Relaxed structures from a DFT study of the Σ51 (117)[1-10] symmetric tilt grain boundary in diamond-cubic Si

They can include metastable forms and reference structures, such as a clean host or a free molecule. Learned potentials proposed many of the starting structures, and made any amorphous part.

One form of the boundary (Si160), relaxed in r2SCAN:
160
Lattice="7.6993 0 0 1.9248 13.746 0 0 0 31.087" pbc="T T T"
Si 6.887 6.939 0.327
Si 3.095 6.956 0.288
Si 3.015 1.043 0.359
Si 6.847 1.041 0.381
Si 3.055 10.687 0.927
Si 6.866 10.674 0.96
Si 3.158 4.78 1.226
Si 6.973 4.766 1.259
Si 1.083 0.802 1.693
Si 4.912 0.798 1.711
Si 3.081 8.565 2.009
Si 6.891 8.556 2.034
Si 2.973 12.377 2.533
Si 1.252 4.496 2.581
Si 5.069 4.501 2.612
Si 6.766 12.377 2.555
Si 8.845 8.263 3.35
Si 4.982 8.287 3.396
Si 1.099 2.321 3.529
Si 4.919 2.318 3.541
Si 8.71 12.092 3.757
Si 4.845 12.135 3.881
Si 1.402 6.104 4.332
Si 5.222 6.112 4.346
Si 2.988 2.013 4.926
Si 6.843 2.008 4.865
Si 4.83 10.065 4.935
Si 8.689 10.054 4.87
Si 8.705 13.505 5.589
Si 7.212 5.778 5.675
Si 3.379 5.84 5.754
Si 4.835 13.53 5.786
Si 2.86 10.32 6.242
Si 6.757 10.322 6.233
Si 6.842 3.593 6.63
Si 2.993 3.624 6.677
Si 2.841 12.689 6.823
Si 6.813 12.696 6.779
Si 8.096 7.17 7.446
Si 4.28 7.265 7.599
Si 2.364 8.582 7.756
Si 6.334 8.64 7.834
Si 1.001 3.429 8.036
Si 4.886 3.46 8.044
Si 2.112 13.268 9.002
Si 7.352 13.275 8.994
Si 0.784 5.523 9.121
Si 4.658 5.54 9.174
Si 0.845 1.71 9.723
Si 4.82 1.727 9.716
Si 1.855 9.466 9.861
Si 7.105 9.49 9.91
Si 2.699 5.749 10.459
Si 6.591 5.77 10.492
Si 2.584 11.613 10.614
Si 6.655 11.682 10.632
Si 2.809 1.916 11.039
Si 6.663 2.04 11.158
Si 2.612 7.875 11.455
Si 6.602 7.875 11.526
Si 4.616 11.894 11.844
Si 2.719 4.07 12.091
Si 8.481 11.932 12.09
Si 6.588 4.15 12.177
Si 4.596 8.171 12.716
Si 2.743 0.322 12.806
Si 6.612 0.392 12.895
Si 8.484 8.08 12.9
Si 4.628 4.399 13.446
Si 0.829 4.376 13.488
Si 4.621 10.318 13.635
Si 8.478 10.269 13.753
Si 0.848 0.616 14.218
Si 4.653 0.615 14.195
Si 4.612 6.546 14.45
Si 8.503 6.479 14.578
Si 2.72 10.55 15.027
Si 6.521 10.544 15.01
Si 4.642 2.79 15.14
Si 0.828 2.77 15.187
Si 6.53 6.79 15.831
Si 2.737 6.807 15.87
Si 2.778 12.705 15.925
Si 6.609 12.703 15.902
Si 2.758 3.072 16.504
Si 6.569 3.059 16.47
Si 2.651 8.98 16.802
Si 6.467 8.966 16.77
Si 8.542 12.944 17.237
Si 4.712 12.948 17.254
Si 2.733 5.19 17.578
Si 6.543 5.181 17.553
Si 2.858 1.369 18.098
Si 6.651 1.369 18.077
Si 8.372 9.25 18.124
Si 4.555 9.245 18.156
Si 0.779 5.483 18.893
Si 4.642 5.459 18.94
Si 4.706 11.428 19.084
Si 8.525 11.425 19.072
Si 0.914 1.654 19.301
Si 4.78 1.611 19.424
Si 4.402 7.634 19.889
Si 8.222 7.642 19.875
Si 0.935 3.692 20.414
Si 2.781 11.738 20.409
Si 4.794 3.681 20.478
Si 6.637 11.733 20.47
Si 0.919 0.241 21.133
Si 2.412 7.968 21.219
Si 4.789 0.216 21.33
Si 6.245 7.906 21.298
Si 2.867 3.424 21.776
Si 6.764 3.426 21.785
Si 6.631 10.122 22.221
Si 2.783 10.153 22.173
Si 2.811 1.05 22.322
Si 6.783 1.057 22.366
Si 1.528 6.576 22.99
Si 5.344 6.481 23.143
Si 7.26 5.165 23.3
Si 3.29 5.106 23.378
Si 4.738 10.286 23.587
Si 8.624 10.317 23.58
Si 2.273 0.471 24.537
Si 7.512 0.478 24.545
Si 4.966 8.206 24.718
Si 8.841 8.223 24.665
Si 4.804 12.019 25.259
Si 8.779 12.036 25.266
Si 7.769 4.28 25.404
Si 2.519 4.256 25.454
Si 3.033 7.976 26.035
Si 6.925 7.997 26.002
Si 2.969 2.064 26.176
Si 7.04 2.133 26.157
Si 6.815 11.83 26.583
Si 2.961 11.706 26.701
Si 7.012 5.871 26.999
Si 3.022 5.871 27.069
Si 5.008 1.853 27.387
Si 1.143 1.814 27.634
Si 6.905 9.676 27.635
Si 3.036 9.596 27.721
Si 5.028 5.575 28.259
Si 6.881 13.424 28.35
Si 1.141 5.666 28.443
Si 3.013 13.354 28.438
Si 4.997 9.347 28.989
Si 8.795 9.37 29.032
Si 5.003 3.428 29.178
Si 1.146 3.477 29.297
Si 4.971 13.131 29.738
Si 8.776 13.13 29.761
Si 5.013 7.2 29.993
Si 1.121 7.267 30.122
Si 3.103 3.202 30.554
Si 6.904 3.196 30.571
Si 4.982 10.956 30.683
Si 8.796 10.976 30.73

One form of the boundary (Si160), relaxed in r2SCAN:
160
Lattice="7.6993 0 0 1.9248 13.746 0 0 0 31.0867" pbc="T T T"
Si 2.085 9.653 0.331
Si 5.921 9.66 0.303
Si 5.986 3.675 0.444
Si 2.099 3.676 0.475
Si 2.084 13.367 0.918
Si 5.973 13.411 1.027
Si 2.079 7.484 1.283
Si 5.897 7.499 1.262
Si 4.05 3.399 1.74
Si 7.876 3.443 1.825
Si 2.064 11.264 2.015
Si 5.956 11.26 2.016
Si 0.175 1.223 2.599
Si 7.824 7.273 2.602
Si 3.999 7.195 2.652
Si 4.062 1.295 2.757
Si 4.008 11.015 3.308
Si 7.861 10.953 3.39
Si 4.069 4.949 3.486
Si 7.867 5.134 3.533
Si 2.06 1.001 3.96
Si 6.043 1.02 4.036
Si 3.93 8.901 4.331
Si 7.776 8.796 4.435
Si 2.127 4.785 4.806
Si 5.966 4.762 4.91
Si 4.002 12.639 4.99
Si 7.882 12.633 5.022
Si 1.565 2.628 5.571
Si 6.794 2.622 5.635
Si 2.043 8.578 5.757
Si 5.771 8.588 5.768
Si 5.93 12.406 6.31
Si 2.103 12.396 6.356
Si 2.688 6.379 6.468
Si 5.168 6.381 6.487
Si 1.884 10.301 7.442
Si 5.704 10.323 7.437
Si 2.338 1.765 7.641
Si 6.291 1.708 7.731
Si 4.38 0.383 7.882
Si 0.571 0.301 8.031
Si 1.964 5.813 8.657
Si 5.699 5.816 8.703
Si 3.747 10.46 8.845
Si 7.593 10.497 8.807
Si 1.934 3.447 9.24
Si 5.771 3.44 9.252
Si 7.673 6.657 9.697
Si 7.202 12.714 9.731
Si 3.384 12.647 9.798
Si 3.804 6.626 9.886
Si 3.825 3.171 10.583
Si 7.679 3.194 10.578
Si 3.746 8.877 10.612
Si 7.596 8.885 10.556
Si 9.188 12.988 11.128
Si 5.363 12.969 11.153
Si 7.663 5.27 11.61
Si 3.801 5.206 11.712
Si 1.79 9.196 11.944
Si 5.666 9.184 11.946
Si 3.672 1.395 12.107
Si 7.525 1.402 12.112
Si 1.844 5.505 12.94
Si 5.736 5.498 12.933
Si 1.634 11.382 12.872
Si 5.519 11.358 12.893
Si 1.759 1.69 13.461
Si 5.594 1.677 13.462
Si 1.808 7.675 13.778
Si 5.67 7.667 13.778
Si 3.588 11.642 14.216
Si 7.455 11.649 14.257
Si 1.761 3.813 14.542
Si 5.638 3.796 14.531
Si 3.73 7.911 15.102
Si 7.58 7.915 15.117
Si 1.767 0.065 15.159
Si 5.576 0.078 15.195
Si 3.703 4.086 15.846
Si 7.539 4.093 15.875
Si 3.638 10.072 15.987
Si 7.525 10.07 16.018
Si 7.541 0.379 16.462
Si 3.651 0.335 16.57
Si 3.727 6.247 16.805
Si 7.546 6.262 16.827
Si 5.574 10.347 17.284
Si 1.749 10.303 17.369
Si 3.668 2.486 17.56
Si 7.561 2.482 17.558
Si 1.8 6.473 18.146
Si 9.449 12.523 18.143
Si 5.626 6.551 18.196
Si 5.562 12.451 18.3
Si 5.616 2.731 18.851
Si 1.763 2.793 18.934
Si 5.555 8.797 19.029
Si 1.757 8.612 19.077
Si 7.565 12.745 19.504
Si 3.581 12.726 19.58
Si 5.694 4.845 19.874
Si 1.848 4.95 19.978
Si 7.497 8.961 20.349
Si 5.622 1.107 20.534
Si 3.658 8.984 20.453
Si 1.743 1.113 20.566
Si 8.059 11.119 21.114
Si 2.83 11.124 21.178
Si 3.853 5.158 21.312
Si 7.581 5.168 21.3
Si 3.694 1.34 21.854
Si 7.521 1.35 21.899
Si 4.456 7.365 22.031
Si 6.936 7.367 22.011
Si 3.92 3.423 22.981
Si 7.74 3.445 22.985
Si 7.286 11.981 23.184
Si 3.333 12.038 23.275
Si 5.245 13.363 23.425
Si 9.053 13.445 23.574
Si 3.925 7.93 24.247
Si 7.661 7.933 24.201
Si 2.031 3.249 24.35
Si 5.877 3.286 24.389
Si 3.853 10.306 24.795
Si 7.69 10.299 24.783
Si 1.951 7.089 25.241
Si 2.422 1.032 25.274
Si 6.241 1.099 25.342
Si 5.82 7.12 25.429
Si 2.028 4.861 26.1
Si 1.945 10.552 26.121
Si 5.8 10.575 26.127
Si 5.878 4.869 26.155
Si 0.436 0.758 26.671
Si 4.261 0.777 26.696
Si 1.961 8.476 27.154
Si 5.824 8.54 27.256
Si 7.835 4.55 27.488
Si 3.958 4.562 27.49
Si 2.1 12.344 27.655
Si 5.952 12.351 27.651
Si 4.106 2.388 28.437
Si 7.99 2.364 28.416
Si 3.888 8.248 28.476
Si 7.78 8.241 28.483
Si 4.031 12.069 29.006
Si 7.865 12.056 29.004
Si 3.954 6.079 29.322
Si 7.816 6.071 29.321
Si 2.169 2.097 29.801
Si 6.036 2.104 29.759
Si 7.864 9.933 30.086
Si 3.986 9.95 30.075
Si 5.894 5.835 30.646
Si 2.044 5.831 30.661
Si 4.048 13.668 30.739
Si 7.857 13.682 30.703

One form of the boundary (Si160), relaxed in r2SCAN:
160
Lattice="7.6993 0 0 1.9248 13.746 0 0 0 30.9738" pbc="T T T"
Si 2.865 0.978 0.383
Si 6.704 0.99 0.405
Si 2.906 6.896 0.385
Si 6.651 6.882 0.442
Si 2.94 10.616 1.002
Si 6.721 10.598 1.022
Si 2.804 4.676 1.21
Si 6.509 4.744 1.455
Si 0.944 0.748 1.715
Si 4.787 0.708 1.708
Si 3.001 8.505 2.121
Si 6.752 8.506 2.135
Si 0.882 4.414 2.534
Si 2.892 12.34 2.578
Si 6.691 12.32 2.582
Si 4.498 4.361 2.809
Si 8.744 8.246 3.388
Si 0.978 2.265 3.542
Si 4.77 2.163 3.56
Si 4.903 8.348 3.588
Si 8.639 12.082 3.798
Si 4.792 12.182 3.915
Si 1.269 6.023 4.187
Si 2.882 1.883 4.948
Si 6.747 2.019 4.877
Si 3.463 5.279 4.869
Si 8.657 10.048 4.914
Si 4.818 10.174 5
Si 5.131 6.806 5.405
Si 8.66 13.527 5.615
Si 7.301 5.859 5.822
Si 4.795 13.489 5.851
Si 2.84 10.36 6.263
Si 6.772 10.386 6.295
Si 3.052 3.575 6.552
Si 6.886 3.631 6.633
Si 2.801 12.704 6.837
Si 6.812 12.735 6.852
Si 8.343 7.214 7.522
Si 4.715 7.51 7.645
Si 2.622 8.594 7.77
Si 1.1 3.487 7.989
Si 4.936 3.524 7.995
Si 6.659 8.793 7.999
Si 2.219 13.328 9.022
Si 7.466 13.341 9.042
Si 4.832 5.623 9.108
Si 0.968 5.549 9.158
Si 0.993 1.775 9.695
Si 4.94 1.813 9.713
Si 2.145 9.501 9.9
Si 7.427 9.59 10.023
Si 2.902 5.804 10.456
Si 6.754 5.81 10.482
Si 2.814 11.678 10.608
Si 6.89 11.759 10.723
Si 2.947 1.983 11.041
Si 6.815 2.121 11.134
Si 2.835 7.905 11.499
Si 6.825 7.912 11.545
Si 4.821 11.964 11.864
Si 2.905 4.134 12.097
Si 8.754 11.995 12.136
Si 6.764 4.218 12.189
Si 4.819 8.214 12.738
Si 2.907 0.396 12.81
Si 6.795 0.475 12.882
Si 8.698 8.112 12.937
Si 1.013 4.453 13.502
Si 4.807 4.455 13.458
Si 4.848 10.371 13.628
Si 8.766 10.305 13.788
Si 1.01 0.699 14.22
Si 4.825 0.686 14.177
Si 4.82 6.594 14.475
Si 1.015 6.538 14.643
Si 6.769 10.624 14.953
Si 4.787 2.846 15.143
Si 3.017 10.561 15.102
Si 0.968 2.85 15.208
Si 2.973 6.864 15.929
Si 6.718 6.85 15.872
Si 2.92 12.756 15.892
Si 6.76 12.768 15.87
Si 2.903 3.148 16.509
Si 6.685 3.13 16.489
Si 6.82 9.07 16.697
Si 3.116 9.002 16.942
Si 4.837 13.038 17.195
Si 8.68 12.998 17.202
Si 2.872 5.24 17.622
Si 6.623 5.242 17.608
Si 8.742 9.332 18.021
Si 2.933 1.426 18.069
Si 6.732 1.406 18.065
Si 5.126 9.385 18.296
Si 0.88 5.5 18.875
Si 8.646 11.481 19.029
Si 4.855 11.583 19.046
Si 4.721 5.398 19.075
Si 0.985 1.664 19.285
Si 4.833 1.564 19.402
Si 8.355 7.723 19.674
Si 0.967 3.698 20.401
Si 6.161 8.467 20.356
Si 2.877 11.727 20.364
Si 6.743 11.863 20.434
Si 4.806 3.572 20.486
Si 4.493 6.94 20.891
Si 0.964 0.219 21.101
Si 4.829 0.257 21.338
Si 2.323 7.887 21.309
Si 6.784 3.386 21.749
Si 2.852 3.36 21.782
Si 6.572 10.171 22.039
Si 2.738 10.115 22.12
Si 2.812 1.011 22.338
Si 6.823 1.042 22.324
Si 1.281 6.532 23.009
Si 4.91 6.236 23.132
Si 7.002 5.152 23.257
Si 2.965 4.953 23.486
Si 4.688 10.222 23.482
Si 8.524 10.259 23.476
Si 2.158 0.405 24.529
Si 7.405 0.418 24.509
Si 4.792 8.124 24.595
Si 8.656 8.197 24.644
Si 4.684 11.933 25.2
Si 8.631 11.971 25.182
Si 7.48 4.245 25.387
Si 2.197 4.156 25.51
Si 6.722 7.942 25.943
Si 2.87 7.936 25.969
Si 6.81 2.068 26.095
Si 2.734 1.987 26.21
Si 6.677 11.763 26.527
Si 2.809 11.625 26.621
Si 2.8 5.834 27.032
Si 6.789 5.841 26.986
Si 4.803 1.782 27.35
Si 0.871 1.751 27.622
Si 6.72 9.612 27.584
Si 2.86 9.528 27.675
Si 4.805 5.532 28.225
Si 6.717 13.35 28.297
Si 0.926 5.634 28.424
Si 2.83 13.271 28.369
Si 4.817 9.291 28.944
Si 8.611 9.293 28.988
Si 4.776 3.375 29.115
Si 0.859 3.441 29.275
Si 8.614 13.047 29.707
Si 4.799 13.06 29.664
Si 4.804 7.152 29.962
Si 8.609 7.208 30.13
Si 2.855 3.122 30.44
Si 6.607 3.185 30.589
Si 4.838 10.9 30.63
Si 8.656 10.896 30.695

The cleaved cell (Si160), relaxed in r2SCAN with forces of up to 0.18 eV/Å left:
160
Lattice="7.6993 0 0 1.9248 13.746 0 0 0 44.087" pbc="T T F"
Si 5.922 8.24 6.88
Si 7.968 3.569 6.988
Si 8.243 7.786 7.2
Si 5.763 3.826 7.676
Si 7.268 13.427 7.932
Si 5.017 6.019 7.968
Si 0.918 5.601 8.11
Si 9.493 13.501 8.333
Si 0.748 1.923 8.667
Si 4.808 1.857 8.736
Si 1.693 9.302 8.673
Si 6.937 9.327 8.833
Si 2.96 5.794 9.245
Si 2.527 11.523 9.368
Si 6.626 11.677 9.431
Si 6.765 5.79 9.561
Si 2.763 2.007 9.941
Si 6.643 1.997 10.223
Si 2.63 7.848 10.317
Si 6.574 7.867 10.605
Si 4.578 11.853 10.642
Si 8.456 11.847 10.922
Si 2.858 4.154 10.963
Si 6.699 4.137 11.191
Si 2.717 0.309 11.639
Si 4.55 8.183 11.677
Si 6.594 0.288 11.837
Si 8.528 8.07 11.834
Si 0.965 4.413 12.405
Si 4.708 4.414 12.389
Si 4.614 10.348 12.523
Si 8.506 10.252 12.655
Si 0.859 0.578 13.109
Si 4.624 0.57 13.084
Si 4.628 6.551 13.399
Si 8.566 6.483 13.52
Si 6.535 10.54 13.891
Si 2.735 10.567 13.937
Si 4.681 2.759 14.036
Si 0.899 2.755 14.061
Si 6.57 6.798 14.738
Si 2.775 6.808 14.823
Si 2.799 12.708 14.846
Si 6.61 12.687 14.809
Si 6.624 3.047 15.34
Si 2.804 3.046 15.408
Si 2.679 8.991 15.715
Si 6.49 8.974 15.667
Si 8.554 12.947 16.133
Si 4.732 12.932 16.173
Si 6.579 5.168 16.441
Si 2.765 5.166 16.495
Si 2.903 1.355 17.008
Si 6.697 1.371 16.967
Si 8.394 9.255 17.022
Si 4.584 9.246 17.061
Si 4.682 5.445 17.837
Si 0.806 5.468 17.793
Si 4.733 11.421 18
Si 8.55 11.427 17.973
Si 0.954 1.645 18.198
Si 4.827 1.607 18.319
Si 4.435 7.623 18.781
Si 8.249 7.634 18.765
Si 0.957 3.681 19.312
Si 2.807 11.734 19.309
Si 4.825 3.672 19.377
Si 6.668 11.732 19.372
Si 0.953 0.236 20.029
Si 2.444 7.96 20.103
Si 4.829 0.214 20.225
Si 6.279 7.9 20.189
Si 2.894 3.418 20.665
Si 6.789 3.415 20.682
Si 2.813 10.141 21.064
Si 6.665 10.113 21.116
Si 2.848 1.046 21.212
Si 6.816 1.05 21.262
Si 1.569 6.569 21.873
Si 5.384 6.473 22.031
Si 7.302 5.161 22.178
Si 3.335 5.1 22.257
Si 4.769 10.271 22.477
Si 8.658 10.301 22.471
Si 2.305 0.46 23.426
Si 7.544 0.468 23.438
Si 1.18 8.21 23.555
Si 5.007 8.192 23.609
Si 4.838 12.004 24.145
Si 8.815 12.021 24.153
Si 2.552 4.245 24.327
Si 7.807 4.271 24.279
Si 3.074 7.961 24.921
Si 6.966 7.982 24.892
Si 7.065 2.134 25.04
Si 2.993 2.057 25.062
Si 6.851 11.813 25.458
Si 2.998 11.699 25.59
Si 3.055 5.851 25.947
Si 7.05 5.851 25.877
Si 5.031 1.847 26.256
Si 1.163 1.819 26.522
Si 6.948 9.663 26.524
Si 3.081 9.585 26.605
Si 5.062 5.55 27.119
Si 6.925 13.416 27.204
Si 1.176 5.639 27.322
Si 3.05 13.362 27.318
Si 5.039 9.34 27.876
Si 8.844 9.35 27.914
Si 5.014 3.411 28.056
Si 1.159 3.46 28.211
Si 8.807 13.126 28.625
Si 5.027 13.15 28.591
Si 5.035 7.173 28.846
Si 1.147 7.236 28.994
Si 3.13 3.19 29.457
Si 6.892 3.171 29.461
Si 5.032 10.993 29.54
Si 8.85 10.978 29.592
Si 3.124 6.916 30.229
Si 3.118 1.024 30.334
Si 6.897 6.907 30.263
Si 6.899 1.008 30.356
Si 3.117 10.709 30.864
Si 6.916 10.706 30.893
Si 6.891 4.738 31.236
Si 3.118 4.757 31.233
Si 1.174 0.757 31.606
Si 5 0.78 31.746
Si 3.12 8.579 31.88
Si 6.873 8.579 31.902
Si 1.154 4.429 32.514
Si 3.152 12.369 32.514
Si 6.961 12.34 32.569
Si 5.003 4.489 32.673
Si 8.846 8.317 33.117
Si 4.985 8.273 33.286
Si 1.148 2.23 33.456
Si 4.994 2.294 33.625
Si 8.931 12.113 33.796
Si 5.045 12.052 33.868
Si 1.135 6.182 34.087
Si 5.021 6.169 34.38
Si 8.872 9.991 34.757
Si 3.012 1.918 34.92
Si 6.976 1.968 34.918
Si 4.97 9.954 34.898
Si 2.969 6.053 35.58
Si 7.05 6.126 35.64
Si 4.848 13.404 35.812
Si 8.949 13.429 35.777
Si 2.2 3.855 36.051
Si 6.962 10.023 36.127
Si 7.672 3.872 36.19
Si 3.052 10.212 36.244
Si 6.913 12.426 36.356
Si 2.132 8.09 36.609
Si 3.022 12.538 37.147
Si 7.598 7.921 37.207

The cleaved cell (Si160), relaxed in r2SCAN with forces of up to 0.12 eV/Å left:
160
Lattice="7.6993 0 0 1.9248 13.746 0 0 0 44.087" pbc="T T F"
Si 4.912 7.746 6.882
Si 4.174 3.52 7.055
Si 1.95 3.676 7.68
Si 2.669 7.792 7.702
Si 1.109 5.823 7.942
Si 1.949 13.388 7.892
Si 4.803 5.632 8.083
Si 7.424 13.488 8.371
Si 6.74 9.361 8.576
Si 1.508 9.506 8.626
Si 0.811 1.767 8.736
Si 4.647 1.902 8.74
Si 6.783 5.811 9.34
Si 2.434 11.612 9.405
Si 6.484 11.584 9.446
Si 2.912 5.694 9.514
Si 2.738 1.853 10.129
Si 6.595 2.129 10.092
Si 2.555 7.924 10.344
Si 6.533 7.901 10.381
Si 4.475 11.852 10.694
Si 8.355 11.908 10.916
Si 2.758 4.02 11.131
Si 6.663 4.234 11.089
Si 4.546 8.167 11.608
Si 2.653 0.228 11.795
Si 6.536 0.379 11.755
Si 8.394 8.116 11.764
Si 4.691 4.427 12.381
Si 0.845 4.392 12.455
Si 4.553 10.31 12.519
Si 8.405 10.29 12.64
Si 0.749 0.578 13.141
Si 4.609 0.58 13.107
Si 4.573 6.566 13.365
Si 8.476 6.516 13.467
Si 2.654 10.547 13.915
Si 6.456 10.549 13.904
Si 4.652 2.774 14.039
Si 0.8 2.746 14.105
Si 6.5 6.811 14.726
Si 2.698 6.829 14.774
Si 2.717 12.687 14.847
Si 6.574 12.692 14.824
Si 6.552 3.042 15.391
Si 2.746 3.063 15.387
Si 2.601 8.992 15.705
Si 6.418 8.978 15.671
Si 4.667 12.944 16.154
Si 8.497 12.924 16.164
Si 6.515 5.183 16.439
Si 2.698 5.188 16.461
Si 2.84 1.367 16.991
Si 6.632 1.354 16.993
Si 8.324 9.254 17.025
Si 4.507 9.252 17.054
Si 4.608 5.46 17.822
Si 8.447 5.48 17.782
Si 4.667 11.43 17.989
Si 8.485 11.417 17.996
Si 0.898 1.65 18.198
Si 4.754 1.602 18.325
Si 4.363 7.632 18.779
Si 8.183 7.637 18.767
Si 0.896 3.69 19.303
Si 2.748 11.738 19.314
Si 4.756 3.68 19.362
Si 6.596 11.732 19.377
Si 0.895 0.242 20.03
Si 2.377 7.968 20.105
Si 4.759 0.215 20.231
Si 6.209 7.904 20.187
Si 2.83 3.425 20.66
Si 6.723 3.427 20.668
Si 2.749 10.146 21.068
Si 6.594 10.115 21.119
Si 2.783 1.054 21.218
Si 6.752 1.059 21.254
Si 1.503 6.576 21.874
Si 5.315 6.478 22.03
Si 7.234 5.167 22.174
Si 3.269 5.105 22.255
Si 4.701 10.275 22.482
Si 8.59 10.307 22.471
Si 2.237 0.468 23.43
Si 7.477 0.476 23.433
Si 4.937 8.196 23.61
Si 8.813 8.216 23.556
Si 4.77 12.012 24.146
Si 8.746 12.03 24.151
Si 2.488 4.251 24.326
Si 7.742 4.278 24.275
Si 3.006 7.968 24.926
Si 6.897 7.987 24.889
Si 6.998 2.141 25.036
Si 2.926 2.065 25.065
Si 6.783 11.82 25.458
Si 2.929 11.707 25.59
Si 2.992 5.855 25.946
Si 6.984 5.857 25.873
Si 4.966 1.854 26.256
Si 1.093 1.826 26.521
Si 6.88 9.667 26.519
Si 3.012 9.596 26.61
Si 4.999 5.552 27.12
Si 6.854 13.424 27.203
Si 1.111 5.648 27.317
Si 2.98 13.369 27.319
Si 4.975 9.347 27.875
Si 8.771 9.359 27.914
Si 4.945 3.412 28.061
Si 1.084 3.473 28.205
Si 8.735 13.133 28.625
Si 4.957 13.158 28.592
Si 4.985 7.179 28.843
Si 1.097 7.244 28.989
Si 3.049 3.194 29.449
Si 6.827 3.18 29.468
Si 4.967 11 29.54
Si 8.776 10.986 29.593
Si 3.076 6.922 30.225
Si 3.018 1.032 30.335
Si 6.853 6.914 30.259
Si 6.818 1.014 30.355
Si 3.046 10.71 30.856
Si 6.845 10.719 30.902
Si 3.064 4.76 31.223
Si 6.842 4.751 31.244
Si 1.077 0.731 31.619
Si 4.907 0.816 31.733
Si 3.089 8.586 31.871
Si 6.841 8.583 31.903
Si 1.113 4.426 32.517
Si 3.001 12.334 32.534
Si 6.807 12.388 32.555
Si 4.947 4.507 32.666
Si 8.825 8.318 33.108
Si 4.961 8.28 33.284
Si 1.106 2.218 33.455
Si 4.938 2.321 33.622
Si 8.748 12.111 33.796
Si 4.899 12.066 33.874
Si 1.13 6.187 34.083
Si 4.929 6.177 34.38
Si 8.802 9.99 34.746
Si 6.926 1.946 34.905
Si 2.962 1.97 34.932
Si 4.979 9.96 34.896
Si 2.9 6.082 35.643
Si 6.985 6.084 35.572
Si 5.055 13.444 35.805
Si 8.716 13.422 35.785
Si 7.79 3.885 35.992
Si 2.998 9.997 36.134
Si 6.912 10.22 36.223
Si 2.313 3.844 36.295
Si 3.04 12.408 36.369
Si 7.838 8.109 36.6
Si 6.907 12.562 37.123
Si 2.361 7.899 37.205
